Relaxed structures from a DFT study of these cases:
- a 2-atom W cluster on Si(100)-(2×1), with one NH2 and one H on each dimer, and every NH2 on the same side of the row
- a single W adatom on Si(100)-(2×1), with one NH2 and one H on each dimer, and every NH2 on the same side of the row
- a 3-atom W cluster on Si(100)-(2×1), with one NH2 and one H on each dimer, and every NH2 on the same side of the row

They can include metastable forms and reference structures, such as a clean host or a free molecule. Learned potentials proposed many of the starting structures, and made any amorphous part.

A slab (H28N4Si56W3), relaxed in r2SCAN+rVV10 with the first 32 atoms held:
91
Lattice="10.8715 0 0 0 10.8715 0 0 0 29.7" pbc="T T F"
H 0.806 0.806 2.006
H 6.239 0.804 2
H 1.912 1.912 2.006
H 7.35 1.914 2
H 3.524 3.524 2.006
H 8.957 3.522 2
H 4.63 4.63 2.006
H 10.068 4.632 2
H 0.804 6.239 2
H 6.242 6.242 2.006
H 7.348 7.348 2.006
H 1.914 7.35 2
H 3.522 8.957 2
H 8.959 8.959 2.006
H 4.632 10.068 2
H 10.066 10.066 2.006
Si 0 0 2.928
Si 5.436 0 2.928
Si 2.718 2.718 2.928
Si 8.154 2.718 2.928
Si 0 5.436 2.928
Si 5.436 5.436 2.928
Si 2.718 8.154 2.928
Si 8.154 8.154 2.928
Si 4.077 1.359 4.287
Si 9.513 1.359 4.287
Si 1.359 4.077 4.287
Si 6.795 4.077 4.287
Si 4.077 6.795 4.287
Si 9.513 6.795 4.287
Si 1.359 9.513 4.287
Si 6.795 9.513 4.287
Si 2.713 0.023 5.625
Si 8.114 0.023 5.638
Si 5.46 2.683 5.648
Si 10.858 2.737 5.646
Si 5.455 8.155 5.626
Si 2.708 5.437 5.655
Si 8.171 5.419 5.652
Si 0.004 8.139 5.656
Si 4.052 4.018 6.935
Si 9.451 9.493 6.919
Si 4.167 9.609 6.946
Si 1.317 1.346 6.961
Si 6.779 6.761 6.962
Si 6.803 1.357 7.099
Si 9.508 4.063 7.074
Si 1.37 6.796 7.066
Si 5.43 5.341 8.247
Si 2.835 8.278 8.234
Si 10.769 10.862 8.237
Si 2.696 2.685 8.295
Si 8.139 8.134 8.287
Si 5.431 0.009 8.511
Si 8.183 2.683 8.504
Si 0.004 5.419 8.482
Si 4.176 6.805 9.536
Si 1.368 9.638 9.5
Si 6.729 4.089 9.714
Si 9.576 1.249 9.788
Si 3.949 1.374 9.795
Si 1.396 3.998 9.784
Si 9.494 6.867 9.758
Si 6.84 9.426 9.775
W 1.667 7.096 10.094
Si 4.899 3.233 10.907
Si 7.67 5.885 10.888
Si 5.947 7.591 10.945
Si 0.528 2.149 11.013
Si 8.647 10.301 11.004
Si 2.218 0.388 11.068
Si 3.158 4.935 11.058
Si 10.31 8.534 11.234
H 3.729 8.941 11.554
W 1.693 8.907 11.947
W 3.421 7.238 12.012
H 5.243 2.952 12.346
H 7.977 5.527 12.316
N 0.223 2.659 12.658
N 5.58 7.617 12.724
N 8.147 10.609 12.655
H 7.566 0.55 12.814
H 10.357 3.339 12.796
N 3.073 5.173 12.883
H 5.639 8.528 13.167
H 0.136 1.925 13.349
H 2.171 5.075 13.334
H 6.122 6.956 13.27
H 3.766 4.641 13.399
H 2.549 8.1 13.425
H 8.869 10.565 13.361

A slab (H28N4Si56W3), relaxed in PBEsol with the first 32 atoms held:
91
Lattice="10.8715 0 0 0 10.8715 0 0 0 29.7" pbc="T T F"
H 0.806 0.806 2.006
H 6.239 0.804 2
H 1.912 1.912 2.006
H 7.35 1.914 2
H 3.524 3.524 2.006
H 8.957 3.522 2
H 4.63 4.63 2.006
H 10.068 4.632 2
H 0.804 6.239 2
H 6.242 6.242 2.006
H 7.348 7.348 2.006
H 1.914 7.35 2
H 3.522 8.957 2
H 8.959 8.959 2.006
H 4.632 10.068 2
H 10.066 10.066 2.006
Si 0 0 2.928
Si 5.436 0 2.928
Si 2.718 2.718 2.928
Si 8.154 2.718 2.928
Si 0 5.436 2.928
Si 5.436 5.436 2.928
Si 2.718 8.154 2.928
Si 8.154 8.154 2.928
Si 4.077 1.359 4.287
Si 9.513 1.359 4.287
Si 1.359 4.077 4.287
Si 6.795 4.077 4.287
Si 4.077 6.795 4.287
Si 9.513 6.795 4.287
Si 1.359 9.513 4.287
Si 6.795 9.513 4.287
Si 2.708 0.028 5.62
Si 8.114 0.025 5.633
Si 5.462 2.682 5.645
Si 10.858 2.737 5.643
Si 2.708 5.435 5.649
Si 8.173 5.419 5.647
Si 5.455 8.154 5.624
Si 0.003 8.138 5.653
Si 4.05 4.017 6.928
Si 9.446 9.491 6.91
Si 4.174 9.623 6.933
Si 1.315 1.347 6.958
Si 6.781 6.761 6.956
Si 6.806 1.358 7.091
Si 9.503 4.059 7.066
Si 1.362 6.784 7.054
Si 5.436 5.34 8.23
Si 2.823 8.274 8.186
Si 10.762 10.864 8.225
Si 2.69 2.692 8.288
Si 8.142 8.129 8.28
Si 5.438 0.013 8.499
Si 8.189 2.677 8.496
Si 0.001 5.415 8.468
Si 4.155 6.802 9.496
Si 1.334 9.597 9.478
Si 6.734 4.089 9.697
Si 9.509 6.874 9.747
Si 9.575 1.242 9.787
Si 3.949 1.374 9.769
Si 1.382 3.995 9.776
Si 6.835 9.419 9.759
W 1.669 7.072 10.053
Si 4.88 3.255 10.862
Si 7.66 5.899 10.859
Si 5.932 7.592 10.931
Si 2.232 0.362 11.028
Si 0.548 2.121 10.994
Si 3.15 4.95 11.009
Si 8.659 10.279 10.979
Si 10.362 8.55 11.185
H 3.736 8.969 11.569
W 1.745 8.919 11.914
W 3.468 7.231 11.982
H 5.205 2.992 12.323
H 7.948 5.546 12.307
N 8.175 10.547 12.647
N 0.276 2.605 12.659
N 5.591 7.601 12.725
H 7.577 0.487 12.815
H 10.387 3.265 12.83
N 3.132 5.194 12.846
H 5.673 8.512 13.184
H 0.239 1.849 13.342
H 3.855 4.64 13.319
H 2.24 5.077 13.335
H 6.14 6.913 13.252
H 8.925 10.527 13.34
H 2.461 7.972 13.374

A slab (H28N4Si56W3), relaxed in rev-vdW-DF2 with the first 32 atoms held:
91
Lattice="10.8715 0 0 0 10.8715 0 0 0 29.7" pbc="T T F"
H 0.806 0.806 2.006
H 6.239 0.804 2
H 1.912 1.912 2.006
H 7.35 1.914 2
H 3.524 3.524 2.006
H 8.957 3.522 2
H 4.63 4.63 2.006
H 10.068 4.632 2
H 0.804 6.239 2
H 6.242 6.242 2.006
H 7.348 7.348 2.006
H 1.914 7.35 2
H 3.522 8.957 2
H 8.959 8.959 2.006
H 4.632 10.068 2
H 10.066 10.066 2.006
Si 0 0 2.928
Si 5.436 0 2.928
Si 2.718 2.718 2.928
Si 8.154 2.718 2.928
Si 0 5.436 2.928
Si 5.436 5.436 2.928
Si 2.718 8.154 2.928
Si 8.154 8.154 2.928
Si 4.077 1.359 4.287
Si 9.513 1.359 4.287
Si 1.359 4.077 4.287
Si 6.795 4.077 4.287
Si 4.077 6.795 4.287
Si 9.513 6.795 4.287
Si 1.359 9.513 4.287
Si 6.795 9.513 4.287
Si 2.709 0.028 5.635
Si 8.113 0.025 5.65
Si 5.457 8.155 5.637
Si 5.458 2.687 5.659
Si 10.857 2.739 5.657
Si 2.707 5.44 5.664
Si 8.167 5.424 5.662
Si 0.002 8.145 5.664
Si 9.456 9.502 6.943
Si 1.319 1.354 6.986
Si 4.053 4.027 6.956
Si 6.783 6.77 6.989
Si 4.171 9.616 6.958
Si 6.801 1.362 7.117
Si 9.507 4.072 7.089
Si 1.372 6.809 7.078
Si 10.767 0.004 8.274
Si 2.696 2.7 8.327
Si 5.425 5.356 8.279
Si 8.146 8.145 8.322
Si 2.828 8.296 8.263
Si 5.423 0.018 8.539
Si 8.181 2.694 8.524
Si 0.006 5.441 8.495
Si 1.385 9.666 9.543
Si 4.176 6.829 9.578
Si 6.727 4.094 9.746
Si 9.58 1.276 9.828
Si 3.938 1.379 9.839
Si 1.401 4.032 9.815
Si 9.504 6.879 9.806
Si 6.846 9.445 9.809
W 1.656 7.115 10.166
Si 7.682 5.877 10.931
Si 4.905 3.233 10.955
Si 5.97 7.599 10.984
Si 8.649 10.329 11.048
Si 0.525 2.199 11.058
Si 3.166 4.942 11.118
Si 2.209 0.419 11.153
Si 10.279 8.52 11.343
H 3.719 8.978 11.611
W 1.69 8.922 12.012
W 3.434 7.254 12.078
H 5.266 2.947 12.401
H 7.993 5.51 12.368
N 0.23 2.775 12.697
N 8.117 10.683 12.696
H 7.547 0.651 12.815
H 10.414 3.523 12.808
N 5.602 7.652 12.775
N 3.083 5.192 12.956
H 5.676 8.576 13.209
H 6.146 6.986 13.332
H 0.093 2.069 13.422
H 2.173 5.088 13.409
H 8.841 10.665 13.416
H 3.784 4.659 13.48
H 2.575 8.131 13.497
